Relaxed crystal structures

Ta2WCN2 (Amm2), relaxed in r2SCAN:
{"group": "Amm2", "cell": {"a": 2.887, "b": 9.134, "c": 5.165}, "sites": [["W", "2a", 0, 0, 0], ["C", "2a", 0, 0, 0.3887], ["N", "4d", 0, 0.1926, 0.8143], ["Ta", "4e", 0.5, 0.3347, 0.0043]]}

Ta2WCN2 (Pm), relaxed in r2SCAN:
{"group": "Pm", "cell": {"a": 5.163, "b": 2.885, "c": 5.23, "beta": 119.54}, "sites": [["Ta", "1a", 0, 0, 0], ["W", "1b", 0.3405, 0.5, 0.6712], ["Ta", "1b", 0.6708, 0.5, 0.3319], ["C", "1a", 0.3971, 0, -0.0068], ["N", "1a", 0.0116, 0, 0.3943], ["N", "1a", 0.614, 0, 0.6101]]}

TaSb (P-6m2), relaxed in PBEsol:
{"group": "P-6m2", "cell": {"a": 3.54, "c": 3.776}, "sites": [["Ta", "1a", 0, 0, 0], ["Sb", "1d", "1/3", "2/3", 0.5]]}
